Relaxed structures: P-3m1 CaCd2P2(10-11) on Cmcm La3TaO7(110)

3 cells of CaCd2P2(10-11) on 2 of La3TaO7(110), with [1-10-1] along [1-1-2]; the film is strained by +5.0% and −2.3% in the plane and −0.6% along its normal. The learned potential PET-MAD placed the film on the substrate, for up to three pairs of terminations. DFT then relaxed up to 6 Å on each side of the interface, with the rest of the substrate held and the rest of the film rigid, and the same atoms of each slab alone.

The interface (21 Ca, 42 Cd, 36 La, 84 O, 42 P and 12 Ta atoms), relaxed in r2SCAN+rVV10:
237
Lattice="6.7355 7.7489 0 -6.7355 7.7489 0 0 0 56" pbc="T T F"
O -4.432 9.177 6.98
O 2.303 9.177 6.98
La -5.559 7.751 7.988
La 1.176 7.751 7.988
La -2.728 9.779 8.24
La 4.007 9.779 8.24
O -0.515 1.352 8.621
O -0.515 9.101 8.621
O -3.386 7.594 9.023
O 3.35 7.594 9.023
O -3.084 4.165 9.131
O -3.084 11.914 9.131
O -5.702 7.422 10.485
O 1.033 7.422 10.485
O -4.133 9.726 10.454
O 2.603 9.726 10.454
O 1.021 4.251 10.649
O 1.021 12 10.649
La -0.928 5.769 10.674
La -0.928 13.518 10.674
La -0.088 1.972 10.939
Ta 2.922 3.9 10.879
Ta -3.762 7.76 10.929
Ta 2.973 7.76 10.929
La -0.088 9.721 10.939
Ta 2.922 11.649 10.879
O -3.491 5.852 11.325
O 3.245 5.852 11.325
O -1.85 8.01 11.326
O 4.886 8.01 11.326
O -1.809 3.628 11.388
O -1.809 11.377 11.388
O -4.158 8.04 12.831
O 2.577 8.04 12.831
O 2.667 3.633 12.854
O -0.605 5.842 12.88
O 2.667 11.382 12.854
O -0.605 13.591 12.88
O -0.371 1.937 13.294
O -0.371 9.686 13.294
La -5.043 5.812 13.489
La 1.692 5.812 13.489
La -1.681 3.874 13.945
La -1.681 7.749 13.945
La 5.055 7.749 13.945
La -1.681 11.623 13.945
La 1.682 1.937 14.401
La 1.682 9.686 14.401
O -2.991 5.812 14.596
O 3.745 5.812 14.596
O -2.776 9.686 14.915
O 3.96 9.686 14.915
O 0.796 4.141 15.13
O -5.939 7.482 15.13
O 0.796 7.482 15.13
O 0.796 11.89 15.13
O 0.15 1.937 16.662
O -1.511 4.141 16.686
O -1.511 7.482 16.686
O 5.224 7.482 16.686
O 0.15 9.686 16.662
O -1.511 11.89 16.686
La -3.369 5.812 16.9
La 3.366 5.812 16.9
Ta 0.423 3.874 17.066
Ta -6.312 7.749 17.066
Ta 0.423 7.749 17.066
Ta 0.423 11.623 17.066
La -2.52 9.686 17.233
La 4.216 9.686 17.233
O 2.358 3.608 17.448
O -4.378 8.016 17.448
O 2.358 8.016 17.448
O 2.358 11.357 17.448
O 0.696 5.812 17.471
O 0.696 13.561 17.471
O 0.05 0.267 19.003
O 0.05 3.608 19.003
O 0.05 8.016 19.003
O 0.05 11.357 19.003
O -3.113 5.812 19.218
O 3.622 5.812 19.218
O -2.898 9.686 19.537
O 3.837 9.686 19.537
La -0.835 5.812 19.732
La -0.835 13.561 19.732
La 2.527 3.875 20.188
La -4.208 7.749 20.188
La 2.527 7.749 20.188
La 2.527 11.623 20.188
La -0.846 1.937 20.644
La -0.846 9.686 20.644
O 1.174 5.764 20.87
O 1.16 13.539 20.962
O 1.465 1.97 21.238
O -1.824 4.165 21.286
O -1.807 7.501 21.285
O 4.894 7.514 21.295
O 1.451 9.701 21.288
O -1.582 11.928 21.369
O 2.775 4.121 22.749
O -4.088 7.528 22.655
O 2.636 7.412 22.799
O 4.26 9.709 22.779
O -2.302 9.724 22.858
O 2.65 11.891 22.934
La 0.853 5.764 23.149
Ta -2.15 3.861 23.208
Ta -2.072 7.74 23.25
La 0.96 13.627 23.179
Ta 4.661 7.779 23.268
Ta -2.076 11.644 23.262
La -4.898 9.655 23.448
O -0.173 0.389 23.505
O -0.236 3.427 23.504
La 1.77 9.576 23.517
O -1.756 5.816 23.63
O -0.182 8.062 23.556
O 5.006 5.878 23.714
O -0.114 11.395 23.855
O -2.956 7.948 24.933
O 3.846 8.14 24.977
O -2.543 11.513 25.126
O -2.413 3.691 25.152
O 1.368 4.797 25.251
La 3.24 5.968 25.765
La -2.945 5.879 26.048
La -0.243 3.507 26.084
La -0.433 11.838 26.293
O 1.52 13.074 26.546
O -0.908 5.371 26.923
O -1.831 13.289 27.136
Cd 4.04 9.149 28.094
Cd -4.794 9.132 28.396
P 1.92 7.712 28.5
Cd -0.35 8.931 28.517
P 6.369 8.021 28.625
P -2.652 7.774 28.658
Ca 1.642 13.514 28.803
Ca -0.398 5.779 28.973
P -2.676 3.777 29.132
P 1.869 3.837 29.117
Ca 4.288 5.816 29.157
P -0.339 11.367 29.348
Cd -0.414 2.625 30.029
Cd -2.687 10.379 30.065
Cd 1.977 10.353 30.083
Cd -2.649 7.403 31.24
Cd 1.893 7.428 31.164
Cd 6.399 7.512 31.242
P -4.884 6.141 31.892
P -0.364 6.176 31.916
P 4.143 6.181 31.955
Ca -2.615 4.134 32.216
Ca 1.849 4.14 32.227
Ca -0.349 11.869 32.271
P -0.371 2.135 32.598
P -2.63 9.834 32.583
P 1.885 9.803 32.589
Cd -4.86 8.576 33.226
Cd -0.369 8.576 33.226
Cd 4.121 8.576 33.226
Cd -4.857 5.72 34.501
Cd -0.367 5.72 34.501
Cd 4.123 5.72 34.501
P -2.612 4.475 35.172
P 1.878 4.475 35.172
P -0.367 12.224 35.172
Ca -0.367 2.428 35.492
Ca -2.612 10.177 35.492
Ca 1.878 10.177 35.492
P -4.859 8.13 35.814
P -0.369 8.13 35.814
P 4.121 8.13 35.814
Cd -2.614 6.885 36.483
Cd 1.876 6.885 36.483
Cd -0.369 14.634 36.483
Cd -2.612 4.029 37.758
Cd 1.878 4.029 37.758
Cd -0.367 11.778 37.758
P -0.367 2.784 38.429
P -2.612 10.532 38.429
P 1.878 10.532 38.429
Ca -4.857 8.486 38.749
Ca -0.367 8.486 38.749
Ca 4.123 8.486 38.749
P -2.614 6.439 39.071
P 1.876 6.439 39.071
P -0.369 14.188 39.071
Cd -0.369 5.194 39.74
Cd 4.121 5.194 39.74
Cd 1.876 12.943 39.74
Cd -0.367 2.338 41.015
Cd -2.612 10.087 41.015
Cd 1.878 10.087 41.015
P -4.857 8.841 41.686
P -0.367 8.841 41.686
P 4.124 8.841 41.686
Ca -2.612 6.794 42.006
Ca 1.878 6.794 42.006
Ca -0.367 14.543 42.006
P -0.369 4.748 42.328
P 4.121 4.748 42.328
P 1.876 12.497 42.328
Cd -2.614 3.503 42.997
Cd 1.876 3.503 42.997
Cd -0.369 11.252 42.997
Cd -4.857 8.396 44.272
Cd -0.367 8.396 44.272
Cd 4.123 8.396 44.272
P -2.613 7.146 44.903
P 1.878 7.146 44.903
P -0.367 14.895 44.903
Ca -0.365 5.102 45.263
Ca 4.125 5.102 45.263
Ca 1.88 12.851 45.263
P -2.613 3.053 45.574
P 1.877 3.053 45.574
P -0.368 10.802 45.574
Cd -0.368 1.78 46.274
Cd -2.613 9.529 46.274
Cd 1.877 9.529 46.274
Cd -2.609 6.615 47.448
Cd 1.881 6.615 47.448
Cd -0.364 14.364 47.448
P -0.366 5.421 48.254
P 4.124 5.421 48.254
P 1.879 13.17 48.254
Ca -2.61 3.451 48.434
Ca 1.88 3.451 48.434
Ca -0.365 11.2 48.434
P -0.364 1.419 48.873
P -2.609 9.168 48.873
P 1.881 9.168 48.873
Cd -4.854 7.872 49.067
Cd -0.364 7.872 49.067
Cd 4.127 7.872 49.067

The strained slab of P-3m1 CaCd2P2(10-11) alone (21 Ca, 42 Cd and 42 P atoms), relaxed in r2SCAN+rVV10:
105
Lattice="6.7355 7.7489 0 -6.7355 7.7489 0 0 0 34.56" pbc="T T F"
Cd -4.806 9.162 6.96
Cd -0.318 9.162 6.961
Cd 4.172 9.162 6.96
P -2.563 7.838 7.153
P 1.927 7.839 7.154
P 6.418 7.841 7.154
Ca -4.806 5.837 7.583
Ca -0.318 5.836 7.583
Ca 4.171 5.837 7.583
P -2.563 3.855 7.757
P 1.928 3.856 7.757
P -0.318 11.605 7.756
Cd -0.317 2.666 8.585
Cd -2.562 10.421 8.587
Cd 1.927 10.418 8.586
Cd -2.564 7.492 9.754
Cd 1.927 7.491 9.754
Cd 6.417 7.49 9.754
P -4.809 6.203 10.447
P -0.319 6.203 10.447
P 4.172 6.203 10.447
Ca -2.562 4.171 10.767
Ca 1.926 4.171 10.768
Ca -0.317 11.92 10.768
P -0.319 2.131 11.122
P -2.564 9.88 11.122
P 1.926 9.88 11.122
Cd -4.81 8.617 11.755
Cd -0.32 8.617 11.755
Cd 4.17 8.617 11.755
Cd -4.808 5.761 13.029
Cd -0.318 5.761 13.029
Cd 4.173 5.762 13.029
P -2.563 4.516 13.7
P 1.928 4.516 13.7
P -0.317 12.265 13.7
Ca -0.318 2.469 14.02
Ca -2.563 10.218 14.02
Ca 1.927 10.218 14.02
P -4.81 8.171 14.342
P -0.32 8.171 14.342
P 4.171 8.171 14.342
Cd -2.565 6.926 15.012
Cd 1.925 6.926 15.012
Cd -0.32 14.675 15.012
Cd -2.563 4.07 16.286
Cd 1.928 4.07 16.286
Cd -0.318 11.819 16.286
P -0.317 2.825 16.957
P -2.563 10.574 16.957
P 1.928 10.574 16.957
Ca -4.808 8.527 17.277
Ca -0.318 8.527 17.277
Ca 4.172 8.527 17.277
P -2.565 6.48 17.599
P 1.926 6.48 17.599
P -0.32 14.229 17.599
Cd -0.32 5.235 18.269
Cd 4.17 5.235 18.269
Cd 1.925 12.984 18.269
Cd -0.318 2.379 19.543
Cd -2.563 10.128 19.543
Cd 1.928 10.128 19.543
P -4.808 8.882 20.214
P -0.317 8.882 20.214
P 4.173 8.882 20.214
Ca -2.563 6.836 20.535
Ca 1.927 6.836 20.535
Ca -0.318 14.585 20.535
P -0.32 4.789 20.857
P -2.565 12.538 20.857
P 1.926 12.538 20.857
Cd -2.565 3.544 21.526
Cd 1.925 3.544 21.526
Cd -0.32 11.293 21.526
Cd -4.808 8.437 22.8
Cd -0.318 8.437 22.8
Cd 4.173 8.437 22.8
P -2.563 7.187 23.431
P 1.927 7.187 23.431
P -0.318 14.936 23.431
Ca -0.316 5.143 23.791
Ca 4.174 5.143 23.791
Ca 1.929 12.892 23.791
P -2.564 3.094 24.103
P 1.926 3.094 24.103
P -0.319 10.843 24.103
Cd -0.319 1.821 24.802
Cd -2.564 9.57 24.802
Cd 1.926 9.57 24.802
Cd -2.56 6.656 25.976
Cd 1.93 6.656 25.976
Cd -0.315 14.405 25.976
P -0.317 5.462 26.782
P 4.173 5.462 26.782
P 1.928 13.211 26.782
Ca -2.561 3.492 26.962
Ca 1.929 3.492 26.962
Ca -0.316 11.241 26.962
P -0.315 1.46 27.401
P -2.56 9.209 27.401
P 1.93 9.209 27.401
Cd -4.805 7.913 27.595
Cd -0.315 7.913 27.595
Cd 4.176 7.913 27.595

The interface (21 Ca, 42 Cd, 36 La, 84 O, 42 P and 12 Ta atoms), relaxed in r2SCAN+rVV10:
237
Lattice="6.7355 7.7489 0 -6.7355 7.7489 0 0 0 53.76" pbc="T T F"
La -5.806 7.46 6.553
La 0.929 7.46 6.553
O -0.366 5.897 6.841
O -0.366 13.646 6.841
O -0.387 1.552 7.044
O -0.387 9.302 7.044
La -2.535 9.97 7.086
La 4.2 9.97 7.086
O 2.893 4.067 7.422
O -3.55 7.87 7.353
O 3.185 7.871 7.353
O 2.893 11.816 7.422
La -0.913 5.717 9.026
O -5.714 7.399 8.973
O 1.021 7.399 8.973
La -0.913 13.466 9.026
O -1.919 3.411 9.146
O -4.234 9.728 9.095
O 2.501 9.728 9.095
O -1.919 11.16 9.146
Ta 2.781 3.961 9.316
Ta 2.781 11.709 9.316
La -0.011 1.91 9.434
Ta -3.777 7.796 9.354
Ta 2.958 7.796 9.354
La -0.011 9.659 9.434
O 0.909 4.203 9.552
O -3.456 5.848 9.646
O 3.28 5.848 9.646
O -1.878 8.062 9.623
O 4.858 8.062 9.623
O 0.909 11.952 9.552
O 2.892 3.675 11.325
O -4.128 8.001 11.272
O 2.607 8.001 11.272
O 2.892 11.423 11.325
O -0.632 5.85 11.424
O -0.632 13.599 11.424
O -0.371 1.937 11.771
O -0.371 9.686 11.771
La -5.043 5.812 11.966
La 1.692 5.812 11.966
La -1.681 3.874 12.422
La -1.681 7.749 12.422
La 5.055 7.749 12.422
La -1.681 11.623 12.422
La 1.682 1.937 12.878
La 1.682 9.686 12.878
O -2.991 5.812 13.073
O 3.745 5.812 13.073
O -2.776 9.686 13.392
O 3.96 9.686 13.392
O 0.796 4.141 13.608
O -5.939 7.482 13.608
O 0.796 7.482 13.608
O 0.796 11.89 13.608
O 0.15 1.937 15.139
O 0.15 9.686 15.139
O -1.511 4.141 15.163
O -1.511 7.482 15.163
O 5.224 7.482 15.163
O -1.511 11.89 15.163
La -3.369 5.812 15.377
La 3.366 5.812 15.377
Ta 0.423 3.874 15.544
Ta -6.312 7.749 15.544
Ta 0.423 7.749 15.544
Ta 0.423 11.623 15.544
La -2.52 9.686 15.71
La 4.216 9.686 15.71
O 2.358 3.608 15.925
O 0.696 5.812 15.949
O -4.378 8.016 15.925
O 2.358 8.016 15.925
O 2.358 11.357 15.925
O 0.696 13.561 15.949
O 0.05 0.267 17.48
O 0.05 3.608 17.48
O 0.05 8.016 17.48
O 0.05 11.357 17.48
O -3.113 5.812 17.695
O 3.622 5.812 17.695
O -2.898 9.686 18.015
O 3.837 9.686 18.015
La -0.835 5.812 18.209
La -0.835 13.561 18.209
La 2.527 3.875 18.665
La -4.208 7.749 18.665
La 2.527 7.749 18.665
La 2.527 11.623 18.665
La -0.846 1.937 19.122
La -0.846 9.686 19.122
O 1.143 5.775 19.405
O 1.195 13.543 19.463
O 1.468 9.789 19.643
O 1.464 1.897 19.714
O 4.873 7.53 19.66
O -1.874 4.166 19.845
O -2.048 7.538 19.839
O -1.758 11.863 19.773
O 2.71 7.508 21.125
O 2.699 4.117 21.326
O -2.483 9.662 21.433
O 4.403 9.767 21.403
Ta 4.666 7.757 21.642
O -0.164 0.275 21.731
La 1.047 5.897 21.72
O -0.104 8.159 21.737
Ta -2.165 11.577 21.686
La 0.776 13.512 21.708
Ta -2.015 3.946 21.771
Ta -1.954 7.766 21.837
O 2.774 12.017 21.848
O -1.516 5.872 21.991
O -4.031 7.264 22.015
La 1.875 9.617 21.987
O -0.096 3.611 22.103
O 4.97 5.82 22.056
La -5.047 9.566 22.102
O -0.174 11.249 22.055
O 3.993 7.945 23.414
O -2.373 11.464 23.614
O -2.176 4.13 23.841
O -2.198 7.906 23.801
O 1.749 5.467 24.112
La -3.617 5.923 24.1
O 1.452 9.594 24.222
O 0.916 1.952 24.308
La 3.924 5.895 24.358
La -0.173 10.991 24.509
O 0.796 13.103 24.459
La 0.045 3.942 24.572
Cd -2.104 8.685 25.994
Cd 2.484 8.944 25.999
Cd 0.273 0.99 26.142
P 0.157 7.55 26.84
P 4.679 7.582 26.814
P -4.231 7.498 26.875
Ca 0.389 13.347 27.028
P -2.027 11.237 27.103
Ca 2.217 5.598 27.384
P 2.465 11.306 27.357
Ca -2.012 5.534 27.506
P 0.178 3.48 27.552
Cd -4.22 10.012 28.057
Cd 0.214 10.034 28.099
Cd 4.625 9.989 28.117
Cd 0.164 7.242 29.435
Cd 4.705 7.165 29.395
Cd -4.314 7.174 29.469
P 2.44 5.909 30.123
P 0.186 13.629 30.062
P -2.058 5.906 30.18
Ca -2.03 11.61 30.346
Ca 0.193 3.837 30.436
Ca 2.421 11.596 30.369
P -4.274 9.595 30.688
P 0.185 9.615 30.719
P 4.675 9.575 30.728
Cd 0.192 0.575 31.397
Cd -2.053 8.324 31.397
Cd 2.437 8.324 31.397
Cd -2.051 5.468 32.671
Cd 2.44 5.468 32.671
Cd 0.194 13.217 32.671
P 0.195 4.223 33.343
P -2.051 11.971 33.343
P 2.44 11.971 33.343
Ca -4.296 9.925 33.663
Ca 0.194 9.925 33.663
Ca 4.684 9.925 33.663
P -6.543 7.878 33.985
P -2.053 7.878 33.985
P 2.438 7.878 33.985
Cd -4.298 6.633 34.654
Cd 0.192 6.633 34.654
Cd 4.683 6.633 34.654
Cd 0.194 3.777 35.928
Cd -2.051 11.526 35.928
Cd 2.44 11.526 35.928
P -2.051 2.531 36.6
P -4.296 10.28 36.6
P 0.195 10.28 36.6
Ca 0.194 0.484 36.92
Ca -2.051 8.233 36.92
Ca 2.439 8.233 36.92
P -4.298 6.187 37.242
P 0.192 6.187 37.242
P 4.683 6.187 37.242
Cd -2.053 4.942 37.911
Cd 2.437 4.942 37.911
Cd 0.192 12.691 37.911
Cd -4.296 9.835 39.185
Cd 0.194 9.835 39.185
Cd 4.685 9.835 39.185
P 0.195 0.84 39.857
P -2.051 8.589 39.857
P 2.44 8.589 39.857
Ca -4.296 6.542 40.177
Ca 0.194 6.542 40.177
Ca 4.684 6.542 40.177
P -2.053 4.495 40.499
P 2.438 4.495 40.499
P 0.192 12.244 40.499
Cd 0.192 3.251 41.168
Cd -2.053 10.999 41.168
Cd 2.437 10.999 41.168
Cd 0.194 0.395 42.443
Cd -2.051 8.143 42.443
Cd 2.44 8.143 42.443
P -4.296 6.894 43.074
P 0.194 6.894 43.074
P 4.684 6.894 43.074
Ca -2.049 4.849 43.434
Ca 2.441 4.849 43.434
Ca 0.196 12.598 43.434
P 0.193 2.801 43.745
P -2.052 10.55 43.745
P 2.438 10.55 43.745
Cd -4.297 9.277 44.445
Cd 0.193 9.277 44.445
Cd 4.683 9.277 44.445
Cd -4.293 6.363 45.619
Cd 0.197 6.363 45.619
Cd 4.688 6.363 45.619
P -2.05 5.168 46.424
P 2.44 5.168 46.424
P 0.195 12.918 46.424
Ca 0.196 3.199 46.605
Ca -2.049 10.948 46.605
Ca 2.441 10.948 46.605
P -4.293 8.915 47.044
P 0.197 8.915 47.044
P 4.687 8.915 47.044
Cd -6.538 7.62 47.237
Cd -2.048 7.62 47.237
Cd 2.443 7.62 47.237

The interface (21 Ca, 42 Cd, 36 La, 84 O, 42 P and 12 Ta atoms), relaxed in r2SCAN+rVV10:
237
Lattice="6.7355 7.7489 0 -6.7355 7.7489 0 0 0 57.6" pbc="T T F"
O -4.521 6.614 7.285
O 2.215 6.614 7.285
La -2.741 5.746 8.213
La 3.994 5.746 8.213
La -5.601 7.738 8.698
La 1.134 7.738 8.698
O -0.662 6.452 8.925
O -0.662 14.2 8.925
O -3.493 7.333 9.742
O 3.242 7.333 9.742
O -3.114 4.261 9.839
O 3.622 4.261 9.839
O -5.792 7.537 11.211
O 0.943 7.537 11.211
O -4.265 9.7 11.239
O 2.471 9.7 11.239
La -0.87 5.791 11.329
La -0.87 13.54 11.329
O 0.991 4.189 11.386
O 0.991 11.938 11.386
Ta 2.91 3.84 11.595
Ta -3.796 7.778 11.636
Ta 2.94 7.778 11.636
Ta 2.91 11.589 11.595
La -0.139 2.006 11.771
La -0.139 9.755 11.771
O -1.884 8.065 11.972
O 4.851 8.065 11.972
O -1.847 3.606 12.113
O -3.586 5.845 12.063
O 3.149 5.845 12.063
O -1.847 11.355 12.113
O 2.652 3.614 13.571
O -0.605 5.863 13.637
O -4.146 8.023 13.556
O 2.59 8.023 13.556
O 2.652 11.363 13.571
O -0.605 13.612 13.637
O -0.371 1.937 14.014
O -0.371 9.686 14.014
La -5.043 5.812 14.209
La 1.692 5.812 14.209
La -1.681 3.874 14.665
La -1.681 7.749 14.665
La 5.055 7.749 14.665
La -1.681 11.623 14.665
La 1.682 1.937 15.121
La 1.682 9.686 15.121
O -2.991 5.812 15.316
O 3.745 5.812 15.316
O -2.776 9.686 15.635
O 3.96 9.686 15.635
O 0.796 4.141 15.851
O -5.939 7.482 15.851
O 0.796 7.482 15.851
O 0.796 11.89 15.851
O 0.15 1.937 17.382
O -1.511 4.141 17.406
O -1.511 7.482 17.406
O 5.224 7.482 17.406
O 0.15 9.686 17.382
O -1.511 11.89 17.406
La -3.369 5.812 17.621
La 3.366 5.812 17.621
Ta 0.423 3.874 17.787
Ta -6.312 7.749 17.787
Ta 0.423 7.749 17.787
Ta 0.423 11.623 17.787
La -2.52 9.686 17.953
La 4.216 9.686 17.953
O 2.358 3.608 18.168
O 0.696 5.812 18.192
O -4.378 8.016 18.168
O 2.358 8.016 18.168
O 2.358 11.357 18.168
O 0.696 13.561 18.192
O 0.05 0.267 19.723
O 0.05 3.608 19.723
O 0.05 8.016 19.723
O 0.05 11.357 19.723
O -3.113 5.812 19.938
O 3.622 5.812 19.938
O -2.898 9.686 20.258
O 3.837 9.686 20.258
La -0.835 5.812 20.452
La -0.835 13.561 20.452
La 2.527 3.875 20.909
La -4.208 7.749 20.909
La 2.527 7.749 20.909
La 2.527 11.623 20.909
La -0.846 1.937 21.365
La -0.846 9.686 21.365
O 1.162 5.781 21.68
O 1.159 13.519 21.673
O 1.456 9.745 21.866
O 1.458 1.98 21.985
O -1.821 7.489 21.999
O 4.981 7.479 22.042
O -1.818 11.9 22.004
O -1.582 4.139 22.137
O -4.066 7.486 23.363
O 2.701 7.476 23.374
O -2.333 9.716 23.504
O 4.488 9.704 23.542
O 2.8 11.911 23.618
O 2.708 4.142 23.659
La 0.999 5.85 23.893
Ta -2.098 11.646 23.929
La 1.033 13.621 23.866
Ta -2.067 7.689 23.953
Ta 4.667 7.703 23.996
Ta -2.051 3.87 24.068
O -0.18 8.077 24.199
La -4.935 9.612 24.2
La 1.768 9.656 24.158
O -0.145 0.307 24.332
O -0.12 11.418 24.256
O -1.662 5.829 24.379
O -1.663 13.564 24.384
O -0.029 3.641 24.662
O -2.999 8.168 25.611
O 3.731 8.122 25.655
O -2.409 3.37 25.907
O -2.343 11.188 25.872
O 1.514 10.499 26.353
La -0.228 11.734 26.76
La -0.356 3.437 27.124
La 3.146 9.418 27.401
La -2.894 9.495 27.427
O 1.671 2.527 27.849
O -0.805 10.15 28.12
O -1.741 2.34 28.423
Cd -2.634 6.004 29.682
Cd 2.099 6.051 29.708
P 1.988 12.319 29.727
Cd -0.155 13.778 29.834
P -0.234 4.908 29.941
P -2.455 12.484 29.856
Ca 1.793 2.709 30.082
Ca -0.273 10.358 30.201
Ca -2.253 2.722 30.46
P -2.546 8.422 30.501
P 2.087 8.486 30.478
P -0.188 0.643 30.703
Cd -0.219 7.297 31.312
Cd 4.275 7.265 31.394
Cd -4.698 7.449 31.522
Cd 1.999 12.102 32.403
Cd -2.474 12.069 32.463
Cd -0.182 4.359 32.582
P 2.034 3.054 33.196
P -0.219 10.818 33.203
P -2.467 3.104 33.26
Ca 2.033 8.796 33.534
Ca -0.235 1.031 33.601
Ca -2.431 8.802 33.559
P -4.69 6.681 33.926
P 4.263 6.725 33.913
P -0.209 6.764 33.866
Cd -2.458 5.473 34.536
Cd 2.032 5.473 34.536
Cd -0.213 13.222 34.536
Cd 2.034 2.617 35.81
Cd -0.211 10.366 35.81
Cd 4.279 10.366 35.81
P -0.211 1.372 36.482
P -2.456 9.121 36.482
P 2.034 9.121 36.482
Ca -4.702 7.074 36.802
Ca -0.211 7.074 36.802
Ca 4.279 7.074 36.802
P -2.458 5.027 37.124
P 2.032 5.027 37.124
P -0.213 12.776 37.124
Cd -0.213 3.782 37.793
Cd -2.458 11.531 37.793
Cd 2.032 11.531 37.793
Cd -0.211 0.926 39.067
Cd -2.456 8.675 39.067
Cd 2.034 8.675 39.067
P -4.701 7.429 39.739
P -0.211 7.429 39.739
P 4.279 7.429 39.739
Ca -2.456 5.383 40.059
Ca 2.034 5.383 40.059
Ca -0.211 13.132 40.059
P -0.213 3.336 40.381
P -2.458 11.085 40.381
P 2.032 11.085 40.381
Cd -4.704 9.84 41.05
Cd -0.213 9.84 41.05
Cd 4.277 9.84 41.05
Cd -4.701 6.984 42.324
Cd -0.211 6.984 42.324
Cd 4.279 6.984 42.324
P -2.456 5.738 42.996
P 2.034 5.738 42.996
P -0.211 13.487 42.996
Ca -0.211 3.691 43.316
Ca -2.456 11.44 43.316
Ca 2.034 11.44 43.316
P -4.703 9.394 43.638
P -0.213 9.394 43.638
P 4.277 9.394 43.638
Cd -0.213 0.4 44.307
Cd -2.458 8.149 44.307
Cd 2.032 8.149 44.307
Cd -2.456 5.293 45.581
Cd 2.034 5.293 45.581
Cd -0.211 13.042 45.581
P -0.212 4.043 46.213
P -2.457 11.792 46.213
P 2.034 11.792 46.213
Ca -4.7 9.748 46.573
Ca -0.209 9.748 46.573
Ca 4.281 9.748 46.573
P -2.457 7.699 46.884
P 2.033 7.699 46.884
P 6.523 7.699 46.884
Cd -4.703 6.426 47.584
Cd -0.212 6.426 47.584
Cd 4.278 6.426 47.584
Cd -0.208 3.512 48.758
Cd -2.453 11.261 48.758
Cd 2.037 11.261 48.758
P -4.701 10.067 49.563
P -0.21 10.067 49.563
P 4.28 10.067 49.563
Ca -0.209 0.348 49.744
Ca -2.455 8.097 49.744
Ca 2.036 8.097 49.744
P -4.699 6.065 50.183
P -0.208 6.065 50.183
P 4.282 6.065 50.183
Cd -2.453 4.769 50.376
Cd 2.037 4.769 50.376
Cd -0.208 12.518 50.376
